Relaxed surfaces of Ti19WLi9Na2B48 (R3m)

Miller indices refer to the conventional cell with roughly a = 6.0 Å, c = 75.6 Å. A slab's termination, or an adsorbate's site, needn't be the most stable one. Unless it was free, the lattice is the bulk crystal's, which may come from another functional.

A (11-20) slab (192 B, 36 Li, 8 Na, 76 Ti and 4 W atoms), relaxed in r2SCAN with the first 158 atoms held:
316
Lattice="10.4728 0 0 3.4909 25.246 0 0 0 25.4082" pbc="T T F"
Ti 2.618 0.003 10.44
Ti 7.855 0.003 10.44
B 0.873 1.612 10.44
B 4.364 1.612 10.44
B 6.109 1.612 10.44
B 9.6 1.612 10.44
Ti 2.618 3.229 10.44
Ti 7.855 3.229 10.44
B 0.875 4.821 10.436
B 4.361 4.821 10.444
B 6.112 4.821 10.444
B 9.598 4.821 10.436
Ti 2.618 6.438 10.44
Ti 7.855 6.438 10.44
B 4.366 8.045 10.437
B 6.107 8.045 10.437
B 9.602 8.045 10.444
B 11.344 8.045 10.444
Li 2.617 9.53 10.438
Li 7.854 9.53 10.442
Li 6.105 15.741 10.433
Li 11.342 15.741 10.447
B 2.618 17.221 10.44
B 4.364 17.223 10.44
B 7.854 17.221 10.441
B 9.6 17.223 10.44
Ti 6.109 18.801 10.44
Ti 11.346 18.801 10.44
B 4.364 20.414 10.44
B 7.855 20.414 10.44
B 9.6 20.414 10.44
B 13.091 20.414 10.44
Ti 6.109 22.024 10.44
Ti 11.346 22.024 10.44
B 4.364 23.636 10.44
B 7.855 23.636 10.44
B 9.6 23.636 10.44
B 13.091 23.636 10.44
Ti 0 -0.001 11.952
Ti 5.236 0.003 11.952
B 1.745 1.612 11.952
B 3.491 1.612 11.952
B 6.982 1.613 11.952
B 8.727 1.612 11.952
Ti 5.236 3.229 11.952
Ti 10.473 3.236 11.952
B 1.75 4.821 11.952
B 3.491 4.845 11.952
B 6.982 4.845 11.952
B 8.723 4.821 11.952
Ti 5.236 6.438 11.952
W 10.473 6.419 11.952
B 1.741 8.045 11.952
B 3.491 8.011 11.952
B 6.982 8.01 11.952
B 8.731 8.045 11.952
Li 5.238 9.53 11.952
Li 10.473 9.56 11.952
Na 3.491 12.567 11.952
Na 6.982 12.636 11.952
Li 10.473 12.721 11.952
Li 8.735 15.741 11.952
Li 3.491 15.771 11.952
B 5.237 17.221 11.952
B 6.982 17.215 11.952
B 10.473 17.223 11.952
B 12.218 17.223 11.952
Ti 3.491 18.803 11.952
Ti 8.727 18.801 11.952
B 5.236 20.414 11.952
B 6.982 20.414 11.952
B 10.473 20.414 11.952
B 12.218 20.414 11.952
Ti 3.491 22.024 11.952
Ti 8.727 22.024 11.952
B 5.236 23.636 11.952
B 6.982 23.636 11.952
B 10.473 23.636 11.952
B 12.218 23.636 11.952
Ti 2.618 0.003 13.463
Ti 7.855 0.003 13.463
B 0.873 1.612 13.463
B 4.364 1.612 13.463
B 6.109 1.612 13.463
B 9.6 1.612 13.463
Ti 2.618 3.229 13.463
Ti 7.855 3.229 13.463
B 0.875 4.821 13.467
B 4.361 4.821 13.459
B 6.112 4.821 13.459
B 9.598 4.821 13.468
Ti 2.618 6.438 13.463
Ti 7.855 6.438 13.463
B 4.366 8.045 13.467
B 6.107 8.045 13.467
B 9.602 8.045 13.46
B 11.344 8.045 13.46
Li 2.617 9.53 13.465
Li 7.854 9.53 13.462
Li 6.105 15.741 13.47
Li 11.342 15.741 13.456
B 2.618 17.221 13.464
B 4.364 17.223 13.463
B 7.854 17.221 13.463
B 9.6 17.223 13.463
Ti 6.109 18.801 13.463
Ti 11.346 18.801 13.463
B 4.364 20.414 13.463
B 7.855 20.414 13.463
B 9.6 20.414 13.463
B 13.091 20.414 13.463
Ti 6.109 22.024 13.463
Ti 11.346 22.024 13.463
B 4.364 23.636 13.463
B 7.855 23.636 13.463
B 9.6 23.636 13.463
B 13.091 23.636 13.463
Ti 0 0.003 14.975
Ti 5.236 -0.001 14.975
B 1.745 1.613 14.975
B 3.491 1.612 14.975
B 6.982 1.612 14.975
B 8.727 1.612 14.975
Ti 5.236 3.236 14.975
Ti 10.473 3.229 14.975
B 1.745 4.845 14.975
B 3.486 4.821 14.975
B 6.987 4.821 14.975
B 8.727 4.845 14.975
W 5.236 6.419 14.975
Ti 10.473 6.438 14.975
B 1.745 8.01 14.975
B 3.495 8.045 14.975
B 6.978 8.045 14.975
B 8.727 8.011 14.975
Li 10.475 9.53 14.975
Li 5.236 9.56 14.975
Na 8.727 12.567 14.975
Na 12.218 12.636 14.975
Li 5.236 12.721 14.975
Li 3.499 15.741 14.975
Li 8.727 15.771 14.975
B 5.236 17.223 14.975
B 6.982 17.223 14.975
B 10.473 17.221 14.975
B 12.218 17.215 14.975
Ti 3.491 18.801 14.975
Ti 8.727 18.803 14.975
B 5.236 20.414 14.975
B 6.982 20.414 14.975
B 10.473 20.414 14.975
B 12.218 20.414 14.975
Ti 3.491 22.024 14.975
Ti 8.727 22.024 14.975
B 5.236 23.636 14.975
B 6.982 23.636 14.975
B 10.473 23.636 14.975
B 12.218 23.636 14.975
Li 2.637 9.268 7.195
Li 7.834 9.263 7.191
Li 6.112 15.928 7.227
Li 11.34 15.963 7.196
Ti 2.617 0.007 7.41
Ti 7.855 0.007 7.41
B 0.842 1.622 7.441
B 4.397 1.624 7.443
B 6.075 1.623 7.443
B 9.631 1.622 7.441
Ti 2.623 3.21 7.409
Ti 7.85 3.21 7.409
B 0.849 4.83 7.43
B 4.385 4.823 7.426
B 6.088 4.823 7.426
B 9.624 4.829 7.429
Ti 2.635 6.325 7.414
Ti 7.837 6.325 7.414
Ti 6.108 18.922 7.411
Ti 11.346 18.924 7.41
B 4.338 20.43 7.441
B 7.881 20.43 7.44
B 9.574 20.43 7.44
B 13.117 20.431 7.44
Ti 6.108 22.046 7.4
Ti 11.346 22.047 7.4
B 4.331 23.639 7.442
B 7.887 23.639 7.442
B 9.567 23.639 7.442
B 13.123 23.639 7.442
B 4.449 7.997 7.49
B 6.024 7.995 7.489
B 9.69 8.012 7.51
B 11.256 8.011 7.511
B 2.711 17.232 7.507
B 4.273 17.235 7.506
B 7.947 17.236 7.51
B 9.509 17.239 7.504
Ti 0 0.005 8.903
Ti 5.236 0.003 8.907
B 1.748 1.611 8.905
B 3.489 1.605 8.905
B 6.984 1.605 8.905
B 8.725 1.611 8.905
Ti 5.236 3.229 8.912
Ti 10.473 3.225 8.899
B 1.746 4.827 8.91
B 3.486 4.799 8.916
B 6.986 4.799 8.916
B 8.727 4.827 8.91
W 5.236 6.379 8.943
B 1.758 7.997 8.883
B 3.49 8.012 8.887
B 6.983 8.011 8.887
B 8.715 7.998 8.882
Na 8.65 12.53 8.948
B 5.248 17.241 8.884
B 6.97 17.243 8.884
B 10.485 17.24 8.884
B 12.206 17.234 8.883
B 5.239 20.435 8.914
B 6.979 20.435 8.914
B 10.476 20.435 8.914
B 12.215 20.434 8.914
Ti 3.491 22.034 8.905
Ti 8.727 22.034 8.905
B 5.24 23.645 8.903
B 6.979 23.645 8.903
B 10.475 23.645 8.903
B 12.215 23.645 8.903
Ti 10.473 6.4 8.957
Li 5.239 9.524 8.951
Li 10.476 9.511 8.976
Na 1.775 12.647 8.97
Li 3.498 15.734 8.981
Li 8.726 15.761 8.984
Ti 3.491 18.845 8.956
Ti 8.727 18.848 8.956
Li 5.232 12.805 9.144
Li 6.109 15.72 16.437
Li 11.341 15.727 16.45
Ti 2.617 0.007 16.515
Ti 7.856 0.008 16.515
B 0.868 1.609 16.513
B 4.366 1.605 16.508
B 6.107 1.605 16.508
B 9.605 1.609 16.513
Ti 2.615 3.227 16.514
Ti 7.858 3.227 16.514
B 0.877 4.802 16.493
B 4.365 4.788 16.51
B 6.109 4.788 16.511
B 9.597 4.802 16.493
Ti 2.626 6.396 16.456
Ti 7.849 6.392 16.453
B 4.369 8.018 16.536
B 6.106 8.015 16.535
B 9.597 7.989 16.505
B 11.347 7.985 16.504
Li 2.579 9.465 16.49
Li 7.884 9.492 16.52
B 2.63 17.237 16.529
B 4.352 17.238 16.529
B 7.867 17.242 16.53
B 9.589 17.246 16.529
Ti 6.109 18.845 16.462
Ti 11.346 18.847 16.461
B 4.361 20.433 16.501
B 7.858 20.435 16.502
B 9.597 20.435 16.502
B 13.094 20.434 16.501
Ti 6.109 22.035 16.512
Ti 11.346 22.035 16.512
B 4.36 23.645 16.512
B 7.857 23.645 16.512
B 9.598 23.646 16.513
B 13.094 23.645 16.512
Li 10.422 12.851 17.745
W 10.474 6.369 17.888
B 3.376 7.977 17.91
B 7.101 7.959 17.905
B 5.326 17.225 17.906
B 6.888 17.217 17.9
B 10.564 17.232 17.908
B 12.127 17.232 17.904
Ti 0 0.006 18.005
Ti 5.236 0.004 18.01
B 1.778 1.64 17.975
B 3.464 1.622 17.975
B 7.009 1.622 17.975
B 8.695 1.64 17.975
Ti 5.236 3.191 18.007
Ti 10.473 3.227 17.996
B 3.475 4.83 17.972
B 6.999 4.831 17.973
B 1.768 4.901 18.019
B 8.707 4.9 18.019
Ti 5.235 6.313 18.006
B 1.778 7.808 18.034
B 8.697 7.803 18.033
Na 3.329 12.176 18.038
Na 6.939 12.688 18.038
Ti 3.492 18.916 18.004
Ti 8.728 18.92 18.004
B 5.262 20.429 17.974
B 6.956 20.43 17.975
B 10.499 20.428 17.974
B 12.193 20.428 17.974
Ti 3.491 22.044 18.015
Ti 8.728 22.048 18.015
B 5.268 23.64 17.972
B 6.95 23.64 17.975
B 10.505 23.64 17.975
B 12.187 23.64 17.972
Li 8.736 15.907 18.149
Li 5.255 9.267 18.192
Li 3.487 15.907 18.159
Li 10.471 9.172 18.335

A (0 1 -1 11) slab (144 B, 27 Li, 6 Na, 57 Ti and 3 W atoms), relaxed in r2SCAN with the first 79 atoms held:
237
Lattice="6.0465 0 0 3.0232 31.7176 0 0 0 26.6494" pbc="T T F"
B 3.023 23.301 11.578
B 6.046 23.326 11.603
B 4.531 19.176 11.734
B 7.562 19.176 11.734
Li 3.023 29.164 11.651
Li 4.533 25.038 11.804
Li 7.56 25.038 11.804
B 3.023 15.038 11.873
B 6.046 15.039 11.874
B 1.512 10.889 12.007
B 4.535 10.889 12.007
Ti 3.023 20.993 12.016
W 6.046 20.978 12.004
B 3.023 6.739 12.14
B 6.046 6.739 12.14
Ti 4.535 16.854 12.157
Ti 7.558 16.854 12.157
B 1.512 2.613 12.291
B 4.534 2.613 12.291
Ti 3.023 12.698 12.286
Ti 6.046 12.701 12.289
B 4.538 22.799 12.295
B 7.555 22.799 12.295
Ti 1.512 8.549 12.42
Ti 4.535 8.549 12.42
B 6.046 18.646 12.43
B 3.023 18.668 12.441
Ti 3.023 4.399 12.553
Ti 6.046 4.4 12.554
B 1.512 14.51 12.568
B 4.535 14.51 12.568
B 3.023 10.36 12.701
B 6.046 10.36 12.701
Li 1.505 0.375 12.788
Li 4.542 0.375 12.788
B 1.512 6.211 12.835
B 4.535 6.211 12.835
Na 6.046 27.984 12.947
B 3.023 2.08 12.982
B 6.046 2.086 12.987
B 4.538 21.745 13.682
B 7.555 21.745 13.682
B 3.023 17.595 13.812
B 6.046 17.612 13.83
Li 3.023 23.455 13.886
Li 6.046 23.478 13.905
B 1.512 13.454 13.957
B 4.535 13.454 13.957
B 3.023 9.304 14.091
B 6.046 9.304 14.091
Ti 4.535 19.408 14.1
Ti 7.558 19.408 14.1
B 1.512 5.154 14.224
B 4.535 5.154 14.224
Ti 3.023 15.274 14.245
Ti 6.046 15.269 14.241
B 3.023 1.028 14.375
B 6.046 1.029 14.376
Ti 1.512 11.116 14.373
Ti 4.535 11.116 14.373
B 3.023 21.188 14.357
B 6.046 21.218 14.374
Na 3.023 26.983 14.378
Ti 3.023 6.964 14.504
Ti 6.046 6.964 14.504
B 4.539 17.065 14.508
B 7.554 17.065 14.508
Ti 1.512 2.814 14.637
Ti 4.535 2.814 14.637
B 3.023 12.925 14.651
B 6.046 12.925 14.652
B 1.512 8.775 14.785
B 4.535 8.775 14.785
B 3.023 4.626 14.918
B 6.046 4.626 14.919
Li 3.023 30.515 14.862
Li 6.046 30.535 14.887
B 1.512 0.501 15.071
B 4.535 0.501 15.071
Li 4.536 27.996 7.445
Li 7.557 27.996 7.445
Li 3.023 0.214 7.546
B 3.023 26.307 7.511
B 4.515 22.393 7.621
B 7.578 22.393 7.621
B 6.046 26.347 7.58
B 3.023 18.276 7.783
B 6.046 18.261 7.782
B 1.512 14.163 7.922
B 4.535 14.163 7.922
Ti 6.046 24.054 7.882
B 4.531 25.833 7.888
B 7.562 25.833 7.888
Ti 4.532 19.956 8.026
Ti 7.561 19.956 8.026
W 3.023 24.036 7.998
B 3.023 10.033 8.063
B 6.046 10.032 8.063
B 3.023 21.747 8.095
B 6.046 21.79 8.091
B 1.512 5.965 8.244
B 4.535 5.965 8.244
Ti 3.023 15.833 8.153
Ti 6.046 15.833 8.152
Ti 1.512 11.709 8.287
Ti 4.535 11.709 8.287
B 4.534 17.668 8.273
B 7.559 17.668 8.273
Ti 3.023 7.587 8.404
Ti 6.046 7.586 8.403
B 3.023 13.543 8.412
B 6.046 13.545 8.417
Li 1.514 3.652 8.588
Li 4.533 3.652 8.588
B 1.511 9.425 8.567
B 4.535 9.425 8.567
Na 3.023 30.991 8.701
B 3.023 5.349 8.793
B 6.046 5.347 8.791
B 4.553 24.853 9.483
B 7.54 24.853 9.483
B 3.023 20.734 9.626
B 6.046 20.734 9.591
Li 3.023 26.614 9.713
B 4.535 16.612 9.756
B 7.558 16.612 9.756
Li 6.046 26.607 9.775
B 3.023 12.479 9.893
B 6.046 12.478 9.894
B 1.512 8.347 10.033
B 4.535 8.347 10.033
Ti 4.527 22.518 9.961
Ti 7.566 22.518 9.961
Ti 3.023 18.423 10.103
Ti 6.046 18.43 10.103
Na 6.046 29.968 10.133
B 3.023 4.211 10.175
B 6.046 4.209 10.173
Ti 1.511 14.281 10.23
Ti 4.535 14.281 10.23
B 3.023 24.35 10.187
B 6.046 24.333 10.178
B 4.533 20.214 10.319
B 7.56 20.214 10.319
Ti 3.023 10.147 10.365
Ti 6.046 10.148 10.365
Ti 1.512 5.998 10.503
Ti 4.534 5.998 10.503
B 3.023 16.085 10.466
B 6.046 16.087 10.466
B 1.512 11.946 10.601
B 4.535 11.946 10.601
Li 3.023 1.969 10.66
Li 6.046 1.989 10.696
B 3.023 7.812 10.739
B 6.046 7.811 10.739
B 1.512 3.677 10.883
B 4.535 3.677 10.883
B 3.023 20.143 15.789
B 6.046 20.116 15.763
B 4.54 15.992 15.919
B 7.553 15.992 15.919
Li 4.549 21.848 15.974
Li 7.544 21.848 15.974
Li 6.046 26.008 15.972
B 3.023 11.872 16.059
B 6.046 11.872 16.059
W 3.023 17.791 16.147
B 1.512 7.732 16.193
B 4.535 7.732 16.193
Ti 6.046 17.816 16.157
B 3.023 3.597 16.327
B 6.046 3.596 16.327
Ti 1.512 13.677 16.297
Ti 4.534 13.677 16.297
Ti 3.023 9.538 16.428
Ti 6.046 9.538 16.428
B 4.532 19.61 16.496
B 7.561 19.61 16.496
B 4.534 31.194 16.491
B 7.559 31.194 16.491
Ti 1.512 5.404 16.556
Ti 4.535 5.404 16.556
B 3.023 15.453 16.622
B 6.046 15.473 16.638
Ti 3.023 1.292 16.695
Ti 6.046 1.287 16.693
B 1.512 11.341 16.767
B 4.535 11.341 16.767
B 3.023 7.206 16.901
B 6.046 7.206 16.901
Li 4.544 28.923 16.876
Li 7.549 28.923 16.876
B 1.512 3.087 17.04
B 4.535 3.087 17.04
Na 3.023 24.954 17.159
B 3.023 30.705 17.214
B 6.047 30.715 17.214
B 4.528 18.494 17.896
B 7.565 18.494 17.896
B 3.023 14.4 18.118
B 6.046 14.402 18.126
Li 6.046 20.149 18.062
Li 3.023 20.168 18.083
B 1.512 10.274 18.244
B 4.535 10.274 18.244
Ti 4.53 16.228 18.232
Ti 7.563 16.228 18.232
B 3.023 6.144 18.379
B 6.046 6.143 18.378
Ti 3.023 12.115 18.37
Ti 6.046 12.114 18.373
B 6.046 17.841 18.407
B 3.023 17.894 18.448
B 1.511 2.03 18.504
B 4.535 2.03 18.504
Ti 1.512 7.987 18.503
Ti 4.535 7.987 18.503
Ti 3.023 3.87 18.641
Ti 6.046 3.87 18.64
B 1.51 13.796 18.612
B 4.536 13.796 18.612
B 3.023 9.663 18.739
B 6.046 9.663 18.739
B 6.047 29.665 18.745
Na 6.046 24.008 18.752
B 3.023 29.661 18.754
Ti 4.537 31.491 18.788
Ti 7.556 31.491 18.787
B 1.512 5.538 18.879
B 4.535 5.538 18.879
B 3.023 1.434 19.003
B 6.046 1.434 19.002
Li 6.047 27.477 19.009
B 4.537 29.171 19.063
B 7.556 29.171 19.063
Li 3.023 27.507 19.175

A (11-26) slab (192 B, 36 Li, 8 Na, 76 Ti and 4 W atoms), relaxed in r2SCAN with the first 166 atoms held:
316
Lattice="10.4728 0 0 3.4909 25.96 0 0 0 29.5576" pbc="T T F"
Li 7.854 4.691 11.849
Li 3.491 11.112 11.834
Li 8.735 11.083 11.827
Ti 6.109 17.546 11.82
Ti 11.346 17.546 11.82
Li 2.617 4.691 11.852
Ti 3.491 24.171 11.853
Ti 8.727 24.178 11.854
B 1.746 12.525 12.172
B 5.237 12.522 12.172
B 6.982 12.517 12.17
B 10.473 12.524 12.172
B 2.618 19.113 12.196
B 4.364 19.113 12.196
B 7.855 19.113 12.196
B 9.6 19.113 12.196
B 5.236 25.743 12.229
B 6.977 25.719 12.224
B 10.478 25.719 12.224
B 12.218 25.743 12.229
Ti 3.491 14.061 12.54
Ti 8.727 14.059 12.54
W 5.236 1.313 12.596
Ti 10.473 1.332 12.6
Ti 6.109 20.682 12.572
Ti 11.346 20.682 12.572
B 5.236 15.628 12.915
B 6.982 15.627 12.915
B 10.473 15.628 12.915
B 12.218 15.628 12.915
B 4.364 22.246 12.946
B 7.855 22.247 12.946
B 9.6 22.246 12.946
B 13.091 22.247 12.946
B 1.745 2.861 12.966
B 3.495 2.894 12.974
B 6.978 2.895 12.975
B 8.727 2.861 12.967
Li 10.475 4.339 13.32
Li 5.236 4.368 13.327
Li 6.105 10.729 13.304
Li 11.342 10.732 13.29
Ti 3.491 17.194 13.29
Ti 8.727 17.194 13.29
Ti 6.109 23.819 13.323
Ti 11.346 23.819 13.323
B 2.618 12.17 13.642
B 4.364 12.173 13.642
B 7.854 12.171 13.641
B 9.6 12.173 13.642
B 5.236 18.761 13.666
B 6.982 18.761 13.666
B 10.473 18.761 13.666
B 12.218 18.761 13.666
B 4.366 25.368 13.69
B 7.852 25.366 13.698
B 9.602 25.366 13.698
B 13.089 25.368 13.69
Na 8.727 7.292 14.028
Na 1.745 7.359 14.044
Ti 6.109 13.707 14.01
Ti 11.346 13.707 14.01
Ti 3.491 20.326 14.041
Ti 8.727 20.33 14.042
Ti 2.618 0.98 14.07
Ti 7.855 0.98 14.07
Li 5.236 7.442 14.064
B 0.871 2.541 14.448
B 4.366 2.544 14.441
B 6.107 2.543 14.441
B 9.602 2.542 14.448
B 2.618 15.276 14.385
B 4.364 15.276 14.385
B 7.855 15.276 14.386
B 9.6 15.276 14.385
B 5.236 21.895 14.416
B 6.982 21.895 14.416
B 10.473 21.895 14.416
B 12.218 21.894 14.416
Li 2.617 3.987 14.789
Li 7.854 3.987 14.792
Li 3.499 10.379 14.767
Li 8.727 10.408 14.774
Ti 6.109 16.841 14.76
Ti 11.346 16.841 14.76
Ti 3.491 23.474 14.794
Ti 8.727 23.467 14.793
B 1.745 11.813 15.11
B 5.236 11.82 15.112
B 6.982 11.821 15.112
B 10.473 11.818 15.112
B 2.618 18.409 15.136
B 4.364 18.409 15.136
B 7.855 18.409 15.136
B 9.6 18.409 15.136
B 5.241 25.015 15.164
B 6.982 25.038 15.169
B 10.473 25.039 15.169
B 12.214 25.015 15.164
Ti 5.236 0.628 15.54
W 10.473 0.609 15.536
Ti 3.491 13.355 15.48
Ti 8.727 13.357 15.48
Ti 6.109 19.978 15.512
Ti 11.346 19.978 15.512
B 1.741 2.191 15.915
B 3.491 2.157 15.907
B 6.982 2.156 15.906
B 8.731 2.19 15.915
B 5.236 14.924 15.855
B 6.982 14.924 15.855
B 10.473 14.923 15.855
B 12.218 14.923 15.855
B 4.364 21.542 15.886
B 7.855 21.543 15.886
B 9.6 21.542 15.886
B 13.091 21.543 15.886
Li 6.105 10.028 16.23
Li 11.342 10.025 16.244
Ti 3.491 16.489 16.23
Ti 8.727 16.489 16.23
Li 5.238 3.635 16.261
Li 10.473 3.664 16.267
Ti 6.109 23.115 16.263
Ti 11.346 23.115 16.263
B 2.618 11.466 16.581
B 4.364 11.469 16.582
B 7.854 11.466 16.582
B 9.6 11.469 16.582
B 5.236 18.057 16.606
B 6.982 18.057 16.606
B 10.473 18.057 16.606
B 12.218 18.056 16.606
B 4.366 24.662 16.638
B 7.852 24.664 16.63
B 9.602 24.664 16.63
B 13.089 24.662 16.638
Ti 6.109 13.003 16.95
Ti 11.346 13.003 16.95
Ti 2.618 0.276 17.01
Ti 7.855 0.276 17.01
Na 3.491 6.588 16.968
Na 6.982 6.655 16.984
Li 10.473 6.738 17.004
Ti 3.491 19.626 16.982
Ti 8.727 19.622 16.981
B 2.618 14.571 17.326
B 4.364 14.572 17.326
B 7.855 14.571 17.325
B 9.6 14.572 17.326
B 0.871 1.839 17.381
B 4.366 1.838 17.388
B 6.107 1.837 17.388
B 9.602 1.839 17.381
B 5.236 21.191 17.357
B 6.982 21.19 17.356
B 10.473 21.191 17.356
B 12.218 21.191 17.356
Li 2.617 3.282 17.732
Li 7.854 3.283 17.729
Li 3.491 9.704 17.714
Li 8.735 9.674 17.707
Ti 6.109 16.137 17.7
Ti 11.346 16.137 17.701
Ti 3.491 22.763 17.733
Ti 8.727 22.769 17.735
Li 6.108 12.481 7.21
Li 11.347 12.498 7.196
B 2.708 13.603 7.83
B 4.27 13.598 7.837
B 7.945 13.602 7.835
B 9.507 13.6 7.833
Ti 6.11 15.272 8.146
Ti 11.347 15.271 8.144
B 2.644 16.716 8.53
B 4.34 16.717 8.529
B 7.879 16.716 8.529
B 9.575 16.715 8.529
Li 3.496 11.829 8.916
Li 8.719 11.833 8.912
Ti 6.109 18.293 8.87
Ti 11.346 18.294 8.869
B 5.248 13.275 9.175
B 6.969 13.273 9.175
B 10.485 13.267 9.172
B 12.207 13.271 9.173
B 4.332 19.829 9.283
B 7.886 19.826 9.282
B 9.569 19.826 9.282
B 13.123 19.829 9.282
Ti 3.491 14.826 9.627
Ti 8.727 14.825 9.627
Ti 6.11 21.401 9.628
Ti 11.345 21.401 9.627
Li 10.473 1.975 9.742
B 5.24 16.375 9.965
B 6.979 16.374 9.965
B 10.476 16.373 9.964
B 12.215 16.374 9.965
B 4.331 22.98 10.04
B 7.889 22.962 10.041
B 9.566 22.962 10.04
B 13.124 22.98 10.04
Li 6.098 11.493 10.336
Li 11.353 11.508 10.337
Ti 3.491 17.926 10.329
Ti 8.728 17.924 10.329
Ti 6.13 24.53 10.388
Ti 11.324 24.529 10.388
B 2.625 12.898 10.686
B 4.357 12.899 10.687
B 7.861 12.892 10.686
B 9.594 12.891 10.684
B 5.239 19.49 10.705
B 6.979 19.488 10.705
B 10.476 19.487 10.705
B 12.215 19.489 10.705
B 4.389 0.124 10.78
B 6.084 0.125 10.78
B 0.862 0.151 10.773
B 9.61 0.151 10.774
Na 3.598 7.954 11.015
Na 7.196 8.142 10.984
Ti 6.11 14.433 11.054
Ti 11.345 14.432 11.053
Ti 8.727 21.044 11.084
Ti 3.491 21.052 11.079
Ti 2.646 1.642 11.16
Ti 7.827 1.641 11.16
B 2.615 15.999 11.446
B 4.367 16 11.447
B 7.851 15.999 11.447
B 9.603 15.998 11.446
B 0.818 3.168 11.54
B 9.654 3.168 11.539
B 5.24 22.614 11.454
B 6.981 22.603 11.455
B 10.474 22.603 11.455
B 12.214 22.614 11.453
B 4.447 3.245 11.612
B 6.023 3.244 11.616
B 5.323 11.111 17.943
B 6.892 11.105 17.934
B 1.684 11.155 18.012
B 10.533 11.154 18.013
B 2.621 17.695 18.101
B 4.361 17.7 18.098
B 7.857 17.7 18.098
B 9.598 17.695 18.102
B 5.236 24.308 18.105
B 6.986 24.288 18.1
B 10.468 24.288 18.1
B 12.219 24.308 18.105
Ti 3.507 12.705 18.391
Ti 8.713 12.708 18.392
Ti 6.108 19.264 18.477
Ti 11.346 19.259 18.478
Ti 3.491 25.867 18.473
W 8.727 25.854 18.479
B 5.267 14.232 18.758
B 6.951 14.232 18.759
B 10.485 14.211 18.777
B 12.206 14.211 18.776
B 4.359 20.819 18.848
B 7.857 20.817 18.844
B 9.598 20.816 18.844
B 13.096 20.818 18.848
B 1.744 1.437 18.863
B 8.728 1.434 18.862
B 3.49 1.458 18.864
B 6.982 1.453 18.862
Li 10.468 2.838 19.226
Li 5.246 2.861 19.228
Ti 3.503 15.78 19.174
Ti 8.716 15.782 19.175
Ti 6.107 22.388 19.23
Ti 11.348 22.387 19.229
B 10.505 17.335 19.521
B 12.187 17.335 19.518
B 5.269 17.351 19.512
B 6.948 17.35 19.515
B 4.367 23.918 19.571
B 7.856 23.905 19.59
B 9.599 23.905 19.59
B 13.087 23.918 19.571
Li 5.236 5.918 19.728
Na 8.848 6.054 19.878
Ti 3.49 18.911 19.925
Ti 8.728 18.906 19.93
Ti 6.114 25.471 19.908
Ti 11.34 25.47 19.906
B 0.873 1.057 20.348
B 9.597 1.053 20.347
B 5.267 20.505 20.279
B 6.956 20.488 20.273
B 10.499 20.484 20.274
B 12.188 20.501 20.279
B 4.366 1.07 20.38
B 6.108 1.068 20.379
Na 11.347 12.28 20.357
Li 2.598 2.463 20.69
Li 7.868 2.476 20.684
Ti 3.49 22.036 20.667
Ti 8.729 22.003 20.674
B 6.966 23.599 21.02
B 10.488 23.599 21.021
B 5.257 23.655 21.082
B 12.198 23.657 21.085
W 3.491 25.092 21.293
Ti 8.727 25.025 21.405
B 3.381 0.674 21.702
B 7.094 0.673 21.699
B 1.781 0.508 21.777
B 8.691 0.498 21.779
Li 5.241 1.824 22.34
Li 10.468 1.66 22.461
